Relaxed structures from a DFT study of these cases:
- HfI4 adsorbed on a full inhibitor layer of trimethoxy(propyl)silane (bound by Si(nPr)(OMe)3 → SiC6H15O3* + ½ H2; 1.9 per nm²) on bare Ru(0001)
- the reaction HfI4 → HfI3* + I* at a full inhibitor layer of trimethoxy(propyl)silane (bound by Si(nPr)(OMe)3 → SiC6H15O3* + ½ H2; 1.9 per nm²) on bare Ru(0001)
- the reaction [C6H15O3Si]* + HfI4 → I* + [C6H15O3Si]HfI3* at a full inhibitor layer of trimethoxy(propyl)silane (bound by Si(nPr)(OMe)3 → SiC6H15O3* + ½ H2; 1.9 per nm²) on bare Ru(0001)
- HfI4 adsorbed on a full inhibitor layer of trimethoxy(propyl)silane (bound by Si(nPr)(OMe)3 → SiC6H15O3* + ½ H2; 1.9 per nm²), less one molecule per cell, on bare Ru(0001)
- the reaction HfI4 → HfI3* + I* at a full inhibitor layer of trimethoxy(propyl)silane (bound by Si(nPr)(OMe)3 → SiC6H15O3* + ½ H2; 1.9 per nm²), less one molecule per cell, on bare Ru(0001)

They can include metastable forms and reference structures, such as a clean host or a free molecule. Learned potentials proposed many of the starting structures, and made any amorphous part.

A slab (C18H45HfI4O9Ru100Si3), relaxed in r2SCAN+rVV10 with the first 50 atoms held:
180
Lattice="13.485 0 0 -6.7425 11.6784 0 0 0 30" pbc="T T F"
Ru 0 1.557 6
Ru 2.697 1.557 6
Ru 5.394 1.557 6
Ru 8.091 1.557 6
Ru 10.788 1.557 6
Ru -1.349 3.893 6
Ru 1.348 3.893 6
Ru 4.045 3.893 6
Ru 6.742 3.893 6
Ru 9.439 3.893 6
Ru -2.697 6.229 6
Ru 0 6.229 6
Ru 2.697 6.229 6
Ru 5.394 6.229 6
Ru 8.091 6.229 6
Ru -4.046 8.564 6
Ru -1.349 8.564 6
Ru 1.348 8.564 6
Ru 4.045 8.564 6
Ru 6.742 8.564 6
Ru -5.394 10.9 6
Ru -2.697 10.9 6
Ru 0 10.9 6
Ru 2.697 10.9 6
Ru 5.394 10.9 6
Ru 1.348 0.779 8.126
Ru 4.045 0.779 8.126
Ru 6.742 0.779 8.126
Ru 9.439 0.779 8.126
Ru 12.136 0.779 8.126
Ru 0 3.114 8.126
Ru 2.697 3.114 8.126
Ru 5.394 3.114 8.126
Ru 8.091 3.114 8.126
Ru 10.788 3.114 8.126
Ru -1.349 5.45 8.126
Ru 1.348 5.45 8.126
Ru 4.045 5.45 8.126
Ru 6.742 5.45 8.126
Ru 9.439 5.45 8.126
Ru -2.697 7.786 8.126
Ru 0 7.786 8.126
Ru 2.697 7.786 8.126
Ru 5.394 7.786 8.126
Ru 8.091 7.786 8.126
Ru -4.046 10.121 8.126
Ru -1.349 10.121 8.126
Ru 1.348 10.121 8.126
Ru 4.045 10.121 8.126
Ru 6.742 10.121 8.126
Ru -0.001 1.553 10.25
Ru 2.691 1.558 10.246
Ru 5.4 1.554 10.249
Ru 4.044 3.893 10.248
Ru -2.695 6.225 10.243
Ru 5.39 6.227 10.242
Ru -1.349 8.571 10.247
Ru 5.391 10.906 10.25
Ru 8.09 1.555 10.256
Ru 10.789 1.558 10.254
Ru -1.347 3.893 10.25
Ru 1.345 3.896 10.261
Ru 6.74 3.891 10.26
Ru 9.44 3.897 10.253
Ru -0.003 6.225 10.253
Ru 2.697 6.229 10.254
Ru 8.09 6.241 10.257
Ru -4.056 8.567 10.27
Ru 1.346 8.56 10.256
Ru 4.043 8.564 10.251
Ru 6.75 8.563 10.257
Ru -5.391 10.895 10.269
Ru -2.695 10.9 10.251
Ru 0.004 10.907 10.255
Ru 2.692 10.901 10.264
Ru 1.355 0.793 12.282
Ru 4.016 0.8 12.278
Ru 9.47 0.8 12.345
Ru 12.136 0.779 12.27
Ru -0.002 3.085 12.338
Ru 2.722 3.09 12.279
Ru 5.361 3.125 12.308
Ru 8.106 3.143 12.287
Ru 10.768 3.121 12.28
Ru 4.059 5.448 12.287
Ru 6.734 5.42 12.301
Ru 9.425 5.421 12.286
Ru 1.377 5.465 12.336
Ru -2.687 7.792 12.287
Ru -0.006 7.801 12.275
Ru 2.727 7.787 12.282
Ru 5.349 7.782 12.283
Ru -1.346 10.107 12.274
Ru 1.348 10.084 12.341
Ru 4.054 10.112 12.274
Ru 6.703 10.137 12.341
Ru 6.722 0.802 12.353
Ru -1.377 5.466 12.355
Ru 8.074 7.753 12.372
Ru -4.019 10.136 12.351
C 6.495 0.754 14.518
H 5.338 2.61 14.533
C -1.502 5.631 14.522
H 6.705 5.775 14.49
H -2.463 7.582 14.46
O 9.449 0.758 14.616
O -0.066 3.143 14.616
O 1.352 5.486 14.602
H 5.802 7.282 14.603
C 7.96 7.549 14.556
H -0.718 7.652 14.641
O -4.118 10.074 14.647
O 1.362 10.122 14.599
O 6.688 10.146 14.62
H -0.998 11.637 14.633
H 3.361 0.316 14.798
H -2.409 5.084 14.818
H 2.881 8.738 14.833
H 4.733 10.734 14.759
H 0.411 1.168 14.876
H 7.758 3.273 14.879
H 3.224 6.25 14.93
H 8.86 7.001 14.873
C 6.712 6.777 14.984
C -1.604 7.084 14.975
Si 8.044 0.028 15.118
H 11.337 1.421 15.05
H 3.114 4.486 15.088
Si -0.041 4.741 15.117
Si 8 9.264 15.15
C 6.01 2.031 15.209
H 1.748 2.291 15.205
H 10.069 2.657 15.156
C 0.672 2.132 15.324
C 2.605 5.431 15.305
C 1.965 9.055 15.345
C 10.311 1.612 15.374
H 1.269 8.215 15.372
C 5.487 10.261 15.397
C -3.52 11.113 15.436
C 7.102 2.963 15.707
H 5.128 9.276 15.704
H -2.546 10.766 15.792
H 5.355 1.768 16.054
H 6.673 3.87 16.134
H 5.678 10.875 16.279
H -4.159 11.368 16.284
H 10.192 1.402 16.439
H 0.404 2.145 16.383
H 2.424 5.536 16.374
H 2.198 9.393 16.356
H 7.719 2.487 16.476
C 6.53 6.53 16.483
C -1.794 7.314 16.474
O 0.203 4.666 16.748
H 5.646 5.912 16.67
H -1.989 8.369 16.684
H -2.639 6.73 16.85
O 7.875 9.538 16.771
O 1.522 11.649 16.753
H 7.397 6.01 16.899
H -0.903 7.013 17.03
H 6.405 7.469 17.026
H -1.665 3.784 17.111
H 0.048 10.276 17.313
H 8.904 7.899 17.545
H 6.404 0.308 17.622
C -0.785 4.171 17.638
C 0.467 11.245 17.613
C -4.811 8.943 17.775
H -3.868 9.488 17.895
I 3.453 3.042 18.247
H -0.357 3.366 18.242
H -1.109 4.971 18.309
H 0.868 11.15 18.623
H 8.128 8.981 18.719
I 2.274 7.259 18.912
Hf 2.846 4.91 20.067
I 0.743 4.093 21.496
I 4.941 5.241 21.685

A slab (C18H45HfI4O9Ru100Si3), relaxed in r2SCAN+rVV10 with the first 50 atoms held:
180
Lattice="13.485 0 0 -6.7425 11.6784 0 0 0 30" pbc="T T F"
Ru 0 1.557 6
Ru 2.697 1.557 6
Ru 5.394 1.557 6
Ru 8.091 1.557 6
Ru 10.788 1.557 6
Ru -1.349 3.893 6
Ru 1.348 3.893 6
Ru 4.045 3.893 6
Ru 6.742 3.893 6
Ru 9.439 3.893 6
Ru -2.697 6.229 6
Ru 0 6.229 6
Ru 2.697 6.229 6
Ru 5.394 6.229 6
Ru 8.091 6.229 6
Ru -4.046 8.564 6
Ru -1.349 8.564 6
Ru 1.348 8.564 6
Ru 4.045 8.564 6
Ru 6.742 8.564 6
Ru -5.394 10.9 6
Ru -2.697 10.9 6
Ru 0 10.9 6
Ru 2.697 10.9 6
Ru 5.394 10.9 6
Ru 1.348 0.779 8.126
Ru 4.045 0.779 8.126
Ru 6.742 0.779 8.126
Ru 9.439 0.779 8.126
Ru 12.136 0.779 8.126
Ru 0 3.114 8.126
Ru 2.697 3.114 8.126
Ru 5.394 3.114 8.126
Ru 8.091 3.114 8.126
Ru 10.788 3.114 8.126
Ru -1.349 5.45 8.126
Ru 1.348 5.45 8.126
Ru 4.045 5.45 8.126
Ru 6.742 5.45 8.126
Ru 9.439 5.45 8.126
Ru -2.697 7.786 8.126
Ru 0 7.786 8.126
Ru 2.697 7.786 8.126
Ru 5.394 7.786 8.126
Ru 8.091 7.786 8.126
Ru -4.046 10.121 8.126
Ru -1.349 10.121 8.126
Ru 1.348 10.121 8.126
Ru 4.045 10.121 8.126
Ru 6.742 10.121 8.126
Ru 2.691 1.557 10.249
Ru -1.345 3.892 10.249
Ru -2.693 6.224 10.239
Ru 5.389 6.23 10.243
Ru -1.347 8.571 10.244
Ru 4.041 8.566 10.248
Ru 6.744 8.564 10.249
Ru -0.001 1.552 10.253
Ru 5.398 1.553 10.25
Ru 8.089 1.556 10.252
Ru 10.789 1.555 10.257
Ru 1.347 3.895 10.264
Ru 4.043 3.894 10.253
Ru 6.741 3.893 10.255
Ru 9.441 3.895 10.251
Ru 0.001 6.224 10.255
Ru 2.698 6.228 10.261
Ru 8.091 6.24 10.253
Ru -4.057 8.568 10.267
Ru 1.346 8.561 10.26
Ru -5.392 10.897 10.27
Ru -2.695 10.9 10.253
Ru 0.003 10.904 10.252
Ru 2.69 10.902 10.268
Ru 5.391 10.906 10.252
Ru 1.353 0.791 12.287
Ru 4.016 0.795 12.282
Ru 6.715 0.801 12.349
Ru 12.137 0.775 12.274
Ru -0.002 3.083 12.341
Ru 2.718 3.09 12.284
Ru 5.365 3.124 12.31
Ru 8.117 3.144 12.276
Ru 10.773 3.116 12.28
Ru 6.741 5.437 12.306
Ru 9.432 5.417 12.279
Ru -1.378 5.467 12.347
Ru 1.384 5.461 12.344
Ru 4.06 5.459 12.295
Ru -2.681 7.799 12.276
Ru -0.001 7.803 12.279
Ru 2.731 7.791 12.289
Ru 5.348 7.78 12.278
Ru -1.35 10.113 12.272
Ru 1.344 10.094 12.345
Ru 4.051 10.107 12.277
Ru 6.706 10.125 12.343
Ru 9.463 0.806 12.353
Ru 8.074 7.748 12.353
Ru -4.019 10.133 12.352
H 6.933 5.604 14.336
H 5.491 2.85 14.361
H -2.339 7.686 14.415
C 6.485 0.905 14.509
C -1.502 5.669 14.507
C 8.13 7.449 14.515
O 9.406 0.791 14.647
O -0.093 3.146 14.626
O 1.335 5.476 14.623
H -0.59 7.639 14.572
O 6.703 10.035 14.601
O 1.291 10.176 14.632
H 5.622 0.261 14.724
H 9.147 7.081 14.718
O -4.128 10.012 14.668
H 3.252 0.287 14.817
H -2.433 5.177 14.828
H 2.637 8.621 14.781
H 0.387 1.175 14.9
C -1.511 7.135 14.926
H 4.98 11.101 14.88
H 11.159 1.78 15.022
C 6.216 2.312 15.034
H 7.124 2.93 15.006
H 3.202 6.25 14.95
Si 7.978 0.088 15.134
Si -0.07 4.745 15.12
C 7.127 6.441 15.067
Si 8.008 9.15 15.138
H 1.722 2.303 15.223
H 6.137 6.891 15.215
C 0.646 2.142 15.343
H 9.698 2.756 15.265
H 4.848 9.372 15.254
C 5.492 10.251 15.338
C 10.136 1.762 15.409
H 3.042 4.529 15.366
C 2.543 5.503 15.399
C 1.917 9.147 15.418
C -3.614 11.088 15.462
H 1.154 8.443 15.755
H -2.641 10.793 15.866
H 8.561 5.231 16.133
C 7.605 5.73 16.329
H 2.433 9.582 16.275
H -4.299 11.328 16.279
H 4.658 1.765 16.436
H 0.378 2.162 16.402
C 5.565 2.379 16.414
H 2.298 5.767 16.429
C -1.667 7.41 16.42
H 5.73 10.454 16.383
H 10.121 1.482 16.464
H -1.775 8.481 16.616
H 5.272 3.402 16.662
H 6.89 4.975 16.661
O 8.169 0.06 16.773
O 0.14 4.67 16.755
H -2.551 6.898 16.809
O 7.822 9.364 16.762
H -0.799 7.045 16.974
H -1.521 3.445 17.114
H 7.751 6.436 17.148
H 6.24 2.022 17.194
H -0.553 11.289 17.268
H -4.253 8.013 17.495
C -0.876 4.178 17.615
C 0.469 11.149 17.638
C -4.788 8.921 17.781
H 0.656 10.076 17.75
H -1.502 4.998 17.975
H -4.05 9.696 18.016
I 4.704 7.514 18.07
H -0.401 3.696 18.471
H 0.55 11.62 18.619
H 8.11 8.714 18.678
I 2.937 3.615 19.083
I 0.69 7.307 19.74
Hf 3.119 6.191 19.772
I 4.153 6.377 22.223

A slab (C18H45O9Ru100Si3), relaxed in r2SCAN+rVV10 with the first 50 atoms held:
175
Lattice="13.485 0 0 -6.7425 11.6784 0 0 0 27.5" pbc="T T F"
Ru 0 1.557 6
Ru 2.697 1.557 6
Ru 5.394 1.557 6
Ru 8.091 1.557 6
Ru 10.788 1.557 6
Ru -1.349 3.893 6
Ru 1.348 3.893 6
Ru 4.045 3.893 6
Ru 6.742 3.893 6
Ru 9.439 3.893 6
Ru -2.697 6.229 6
Ru 0 6.229 6
Ru 2.697 6.229 6
Ru 5.394 6.229 6
Ru 8.091 6.229 6
Ru -4.046 8.564 6
Ru -1.349 8.564 6
Ru 1.348 8.564 6
Ru 4.045 8.564 6
Ru 6.742 8.564 6
Ru -5.394 10.9 6
Ru -2.697 10.9 6
Ru 0 10.9 6
Ru 2.697 10.9 6
Ru 5.394 10.9 6
Ru 1.348 0.779 8.126
Ru 4.045 0.779 8.126
Ru 6.742 0.779 8.126
Ru 9.439 0.779 8.126
Ru 12.136 0.779 8.126
Ru 0 3.114 8.126
Ru 2.697 3.114 8.126
Ru 5.394 3.114 8.126
Ru 8.091 3.114 8.126
Ru 10.788 3.114 8.126
Ru -1.349 5.45 8.126
Ru 1.348 5.45 8.126
Ru 4.045 5.45 8.126
Ru 6.742 5.45 8.126
Ru 9.439 5.45 8.126
Ru -2.697 7.786 8.126
Ru 0 7.786 8.126
Ru 2.697 7.786 8.126
Ru 5.394 7.786 8.126
Ru 8.091 7.786 8.126
Ru -4.046 10.121 8.126
Ru -1.349 10.121 8.126
Ru 1.348 10.121 8.126
Ru 4.045 10.121 8.126
Ru 6.742 10.121 8.126
Ru 2.691 1.557 10.247
Ru -2.694 6.225 10.241
Ru 5.389 6.229 10.241
Ru -1.348 8.571 10.244
Ru 4.041 8.565 10.249
Ru -0.001 1.552 10.251
Ru 5.399 1.553 10.25
Ru 8.089 1.556 10.253
Ru 10.79 1.556 10.256
Ru -1.345 3.893 10.25
Ru 1.347 3.897 10.264
Ru 4.043 3.894 10.252
Ru 6.742 3.892 10.256
Ru 9.44 3.896 10.253
Ru 0 6.223 10.257
Ru 2.697 6.228 10.259
Ru 8.091 6.241 10.254
Ru -4.056 8.567 10.266
Ru 1.346 8.561 10.26
Ru 6.746 8.564 10.252
Ru -5.392 10.896 10.269
Ru -2.695 10.9 10.251
Ru 0.002 10.904 10.251
Ru 2.69 10.901 10.267
Ru 5.391 10.906 10.251
Ru 1.354 0.792 12.284
Ru 4.016 0.796 12.281
Ru 9.467 0.804 12.35
Ru 12.135 0.775 12.272
Ru -0.003 3.083 12.339
Ru 2.72 3.089 12.283
Ru 5.363 3.125 12.309
Ru 8.118 3.144 12.278
Ru 10.772 3.119 12.28
Ru 6.74 5.43 12.304
Ru 9.431 5.418 12.282
Ru 1.385 5.462 12.346
Ru 4.059 5.456 12.291
Ru -2.684 7.798 12.277
Ru -0.004 7.802 12.28
Ru 2.73 7.79 12.288
Ru 5.345 7.783 12.277
Ru -4.02 10.132 12.347
Ru -1.351 10.113 12.272
Ru 1.343 10.094 12.341
Ru 4.052 10.111 12.276
Ru 6.703 10.13 12.344
Ru 6.716 0.803 12.352
Ru -1.376 5.468 12.356
Ru 8.076 7.749 12.358
H 5.482 2.827 14.41
H 6.882 5.633 14.378
C 6.501 0.898 14.515
C -1.479 5.661 14.523
C 8.054 7.472 14.528
H -2.347 7.658 14.47
O 9.424 0.777 14.65
O -0.083 3.131 14.621
O 1.361 5.464 14.649
H -0.594 7.642 14.572
O -4.122 10.019 14.644
O 6.702 10.078 14.628
O 1.302 10.166 14.624
H 5.642 0.246 14.719
H 2.706 8.661 14.745
H 3.29 0.28 14.807
H -2.409 5.163 14.838
H 9.019 7.011 14.791
H 5.942 7.051 14.834
H 0.352 1.148 14.889
H 4.847 10.911 14.86
H 7.121 2.924 15.033
H 3.248 6.175 14.993
C 6.918 6.571 14.999
C -1.495 7.124 14.955
Si 7.995 0.077 15.128
H 11.202 1.704 15.06
C 6.221 2.294 15.066
Si -0.049 4.728 15.123
Si 8.009 9.181 15.135
H 1.719 2.244 15.184
H 9.776 2.748 15.203
H 3.077 4.424 15.207
C 0.642 2.109 15.326
C 10.165 1.743 15.404
C 2.594 5.39 15.382
C 1.947 9.13 15.381
H 4.967 9.224 15.402
C 5.483 10.187 15.378
C -3.541 11.062 15.432
H 1.202 8.382 15.66
H -2.544 10.743 15.749
H 2.419 9.548 16.273
H -4.161 11.28 16.305
H 0.392 2.136 16.388
H 2.395 5.534 16.446
C 7.017 6.079 16.442
H 5.708 10.523 16.392
H 10.097 1.506 16.468
H 4.719 1.678 16.503
C 5.605 2.32 16.465
C -1.6 7.393 16.456
H 7.969 5.564 16.607
H 5.293 3.33 16.742
H 6.212 5.376 16.669
H -1.707 8.464 16.655
O 8.185 0.03 16.772
O 0.154 4.626 16.762
O 7.887 9.411 16.768
H -2.468 6.88 16.876
H -0.711 7.032 16.981
H -1.549 3.441 17.051
H 6.949 6.911 17.145
H 6.314 1.967 17.216
H -0.537 11.191 17.198
H -4.395 7.851 17.449
C -0.872 4.112 17.595
C 0.473 11.109 17.615
C -4.714 8.86 17.724
H -3.823 9.486 17.838
H 0.697 10.049 17.771
H -1.466 4.927 18.017
H -0.414 3.551 18.412
H 0.488 11.616 18.581
H 8.255 8.812 18.685

A slab (C18H45HfI4O9Ru100Si3), relaxed in r2SCAN+rVV10 with the first 50 atoms held:
180
Lattice="13.485 0 0 -6.7425 11.6784 0 0 0 30" pbc="T T F"
Ru 0 1.557 6
Ru 2.697 1.557 6
Ru 5.394 1.557 6
Ru 8.091 1.557 6
Ru 10.788 1.557 6
Ru -1.349 3.893 6
Ru 1.348 3.893 6
Ru 4.045 3.893 6
Ru 6.742 3.893 6
Ru 9.439 3.893 6
Ru -2.697 6.229 6
Ru 0 6.229 6
Ru 2.697 6.229 6
Ru 5.394 6.229 6
Ru 8.091 6.229 6
Ru -4.046 8.564 6
Ru -1.349 8.564 6
Ru 1.348 8.564 6
Ru 4.045 8.564 6
Ru 6.742 8.564 6
Ru -5.394 10.9 6
Ru -2.697 10.9 6
Ru 0 10.9 6
Ru 2.697 10.9 6
Ru 5.394 10.9 6
Ru 1.348 0.779 8.126
Ru 4.045 0.779 8.126
Ru 6.742 0.779 8.126
Ru 9.439 0.779 8.126
Ru 12.136 0.779 8.126
Ru 0 3.114 8.126
Ru 2.697 3.114 8.126
Ru 5.394 3.114 8.126
Ru 8.091 3.114 8.126
Ru 10.788 3.114 8.126
Ru -1.349 5.45 8.126
Ru 1.348 5.45 8.126
Ru 4.045 5.45 8.126
Ru 6.742 5.45 8.126
Ru 9.439 5.45 8.126
Ru -2.697 7.786 8.126
Ru 0 7.786 8.126
Ru 2.697 7.786 8.126
Ru 5.394 7.786 8.126
Ru 8.091 7.786 8.126
Ru -4.046 10.121 8.126
Ru -1.349 10.121 8.126
Ru 1.348 10.121 8.126
Ru 4.045 10.121 8.126
Ru 6.742 10.121 8.126
Ru 0.004 1.556 10.241
Ru 2.698 1.558 10.244
Ru 5.401 1.553 10.237
Ru 8.079 1.558 10.248
Ru 6.746 3.896 10.241
Ru 8.084 6.231 10.242
Ru -4.052 8.567 10.237
Ru 6.727 8.591 10.247
Ru -2.686 10.893 10.239
Ru 5.397 10.903 10.223
Ru 10.78 1.564 10.252
Ru -1.347 3.9 10.252
Ru 1.351 3.899 10.26
Ru 4.042 3.895 10.251
Ru 9.448 3.89 10.259
Ru -2.681 6.221 10.252
Ru 0 6.22 10.276
Ru 2.699 6.232 10.259
Ru 5.4 6.227 10.251
Ru -1.35 8.558 10.262
Ru 1.345 8.562 10.271
Ru 4.044 8.563 10.254
Ru -5.411 10.88 10.262
Ru 0.004 10.899 10.252
Ru 2.691 10.901 10.278
Ru 1.38 0.773 12.28
Ru 4.018 0.781 12.272
Ru 6.685 0.798 12.338
Ru 9.409 0.838 12.337
Ru 12.139 0.808 12.266
Ru 0.019 3.09 12.322
Ru 2.722 3.083 12.267
Ru 5.378 3.128 12.306
Ru 8.097 3.142 12.271
Ru 10.784 3.116 12.281
Ru 1.416 5.445 12.347
Ru 6.729 5.44 12.284
Ru 9.427 5.421 12.298
Ru 4.084 5.467 12.289
Ru 8.129 7.737 12.311
Ru -2.746 7.809 12.303
Ru 0 7.788 12.311
Ru 2.731 7.786 12.286
Ru 5.376 7.752 12.301
Ru -1.375 10.111 12.279
Ru 1.348 10.112 12.346
Ru 4.046 10.09 12.304
Ru -4.016 10.158 12.299
Ru -1.337 5.465 12.384
Ru 6.813 10.07 12.595
H 5.303 2.835 14.305
C 8.97 7.571 14.281
H 9.266 5.394 14.395
H 0.05 7.507 14.418
H -3.475 7.936 14.431
C 6.326 0.895 14.476
C -1.18 5.7 14.546
Si 7.816 9.039 14.51
I 5.228 11.106 14.472
O 9.214 0.982 14.629
H 0.91 1.146 14.636
O 0.06 3.027 14.561
O 1.55 5.289 14.626
O 1.285 10.258 14.602
H 5.469 0.245 14.717
H 5.275 7.684 14.732
H -1.666 7.809 14.686
H -3.52 11.087 14.692
H 2.103 8.394 14.844
H 10.774 2.284 14.923
H 6.953 2.932 14.93
H 7.687 5.953 14.884
C 6.05 2.311 14.978
H 3.48 4.615 14.975
H -2.15 5.398 14.953
C 8.749 6.224 14.956
C -0.852 7.141 14.978
Si 7.854 0.158 15.135
Si 0.131 4.598 15.145
C 0.933 2.074 15.217
H 1.962 2.447 15.241
H 3.208 6.356 15.196
C 9.824 2.033 15.404
H 9.181 2.917 15.41
C 2.781 5.365 15.36
C 2.023 9.32 15.418
H 3.017 9.7 15.647
O -5.028 10.136 15.741
C -3.679 10.626 15.676
C 5.622 7.726 15.776
H -2.978 9.8 15.822
O 6.778 8.57 15.86
H 5.881 6.721 16.116
H 0.579 1.874 16.229
H 1.482 9.139 16.344
H 10.001 1.675 16.42
H 4.483 1.835 16.408
C 5.417 2.402 16.365
H 2.588 5.198 16.421
C 9.215 6.119 16.404
H 4.844 8.142 16.418
H -3.263 6.519 16.522
C -0.559 7.382 16.463
H -3.553 11.362 16.469
H 5.197 3.439 16.63
H 9.211 5.08 16.745
H -0.592 8.451 16.689
O 8.051 0.157 16.752
O 0.34 4.426 16.755
H 0.413 6.993 16.769
H 6.091 2.002 17.123
H 8.56 6.684 17.067
H -1.312 6.89 17.082
H -0.98 2.907 17.332
H -0.544 11.033 17.312
C -0.653 3.907 17.637
H -1.523 4.57 17.675
Hf 7.53 9.619 17.667
C 0.441 11.277 17.728
I 4.864 10.786 18.036
O -4.231 8.936 18.081
H 0.893 10.373 18.143
H 7.049 0.318 18.536
H -0.214 3.832 18.63
H -2.394 8.218 18.633
I 1.684 0.375 18.816
C -3.338 8.536 19.083
I 6.573 7.504 19.264
H -3.767 7.705 19.653
H -3.146 9.371 19.764

A slab (C18H45HfI4O9Ru100Si3), relaxed in r2SCAN+rVV10 with the first 50 atoms held:
180
Lattice="13.485 0 0 -6.7425 11.6784 0 0 0 30" pbc="T T F"
Ru 0 1.557 6
Ru 2.697 1.557 6
Ru 5.394 1.557 6
Ru 8.091 1.557 6
Ru 10.788 1.557 6
Ru -1.349 3.893 6
Ru 1.348 3.893 6
Ru 4.045 3.893 6
Ru 6.742 3.893 6
Ru 9.439 3.893 6
Ru -2.697 6.229 6
Ru 0 6.229 6
Ru 2.697 6.229 6
Ru 5.394 6.229 6
Ru 8.091 6.229 6
Ru -4.046 8.564 6
Ru -1.349 8.564 6
Ru 1.348 8.564 6
Ru 4.045 8.564 6
Ru 6.742 8.564 6
Ru -5.394 10.9 6
Ru -2.697 10.9 6
Ru 0 10.9 6
Ru 2.697 10.9 6
Ru 5.394 10.9 6
Ru 1.348 0.779 8.126
Ru 4.045 0.779 8.126
Ru 6.742 0.779 8.126
Ru 9.439 0.779 8.126
Ru 12.136 0.779 8.126
Ru 0 3.114 8.126
Ru 2.697 3.114 8.126
Ru 5.394 3.114 8.126
Ru 8.091 3.114 8.126
Ru 10.788 3.114 8.126
Ru -1.349 5.45 8.126
Ru 1.348 5.45 8.126
Ru 4.045 5.45 8.126
Ru 6.742 5.45 8.126
Ru 9.439 5.45 8.126
Ru -2.697 7.786 8.126
Ru 0 7.786 8.126
Ru 2.697 7.786 8.126
Ru 5.394 7.786 8.126
Ru 8.091 7.786 8.126
Ru -4.046 10.121 8.126
Ru -1.349 10.121 8.126
Ru 1.348 10.121 8.126
Ru 4.045 10.121 8.126
Ru 6.742 10.121 8.126
Ru 0.003 1.556 10.24
Ru 2.697 1.557 10.242
Ru 5.404 1.553 10.236
Ru 4.042 3.895 10.245
Ru 6.742 3.893 10.245
Ru 8.085 6.229 10.239
Ru -4.052 8.567 10.238
Ru 6.727 8.59 10.247
Ru -2.685 10.893 10.238
Ru 5.398 10.902 10.222
Ru 8.081 1.556 10.251
Ru 10.781 1.564 10.251
Ru -1.348 3.9 10.253
Ru 1.35 3.9 10.258
Ru 9.448 3.89 10.259
Ru -2.681 6.22 10.253
Ru 0 6.22 10.277
Ru 2.698 6.233 10.257
Ru 5.4 6.229 10.253
Ru -1.35 8.56 10.264
Ru 1.345 8.563 10.272
Ru 4.045 8.562 10.254
Ru -5.41 10.88 10.262
Ru 0.006 10.904 10.256
Ru 2.691 10.902 10.279
Ru 1.382 0.774 12.278
Ru 4.017 0.782 12.265
Ru 6.686 0.807 12.349
Ru 9.412 0.838 12.336
Ru 12.14 0.805 12.265
Ru 0.019 3.089 12.321
Ru 2.722 3.085 12.263
Ru 5.37 3.13 12.295
Ru 8.083 3.136 12.278
Ru 10.783 3.117 12.281
Ru 1.417 5.444 12.346
Ru 6.726 5.436 12.286
Ru 9.427 5.418 12.3
Ru 4.087 5.464 12.291
Ru 8.13 7.734 12.31
Ru -2.748 7.807 12.304
Ru 0 7.788 12.311
Ru 2.733 7.785 12.287
Ru 5.376 7.751 12.302
Ru -1.371 10.11 12.28
Ru 4.049 10.091 12.302
Ru -4.013 10.156 12.3
Ru -1.336 5.464 12.385
Ru 1.356 10.109 12.353
Ru 6.818 10.067 12.59
C 8.982 7.563 14.276
H 4.999 2.535 14.44
H 9.264 5.384 14.391
H 0.05 7.513 14.4
H -3.46 7.923 14.427
C 6.286 0.766 14.489
C -1.174 5.703 14.546
Si 7.842 9.043 14.504
I 5.246 11.095 14.47
O 9.228 1.003 14.613
H 0.92 1.151 14.625
O 0.059 3.028 14.56
O 1.557 5.287 14.623
O 1.337 10.262 14.607
H -3.433 10.973 14.639
H -1.155 11.599 14.62
H -1.662 7.812 14.694
H 5.293 7.704 14.755
H 10.893 2.171 14.893
H 7.354 3.374 14.872
H 7.688 5.954 14.875
H 1.991 8.35 14.936
H 3.475 4.588 14.996
H -2.144 5.403 14.955
C 8.75 6.219 14.951
C -0.843 7.144 14.973
Si 7.881 0.166 15.129
Si 0.137 4.598 15.144
C 5.689 2.019 15.153
C 0.918 2.068 15.225
H 3.233 6.339 15.165
H 1.943 2.444 15.291
C 9.94 1.985 15.395
H 9.37 2.914 15.436
C 2.788 5.361 15.358
C 2.046 9.319 15.437
H 3.087 9.613 15.556
C 6.68 3.046 15.676
O -4.981 10.14 15.726
C -3.621 10.597 15.655
C 5.655 7.743 15.793
O 6.808 8.592 15.865
H -2.942 9.771 15.885
H 5.019 1.718 15.973
H 6.161 3.939 16.037
H 5.922 6.739 16.127
H 0.532 1.845 16.219
H 10.115 1.592 16.398
H 2.589 5.228 16.422
C 9.209 6.106 16.4
H 4.884 8.153 16.447
H 1.574 9.267 16.418
H -3.495 11.392 16.387
H 7.279 2.649 16.5
H -3.263 6.492 16.524
C -0.524 7.39 16.451
O 8.075 0.175 16.748
H 9.19 5.065 16.737
H 0.453 7 16.741
H -0.548 8.459 16.674
O 0.35 4.428 16.753
H 8.558 6.678 17.062
H -1.267 6.9 17.084
H -0.563 11.086 17.213
H -0.937 2.905 17.389
C -0.644 3.929 17.646
H -1.533 4.567 17.636
Hf 7.593 9.641 17.662
C 0.341 11.477 17.695
O -4.179 8.931 18.072
I 4.958 10.846 18.057
H 6.806 0.666 18.297
H 0.756 10.711 18.352
H -0.22 3.919 18.648
H -2.36 8.151 18.602
I 1.812 0.403 18.762
C -3.286 8.503 19.063
I 6.616 7.533 19.261
H -3.737 7.689 19.64
H -3.056 9.333 19.738
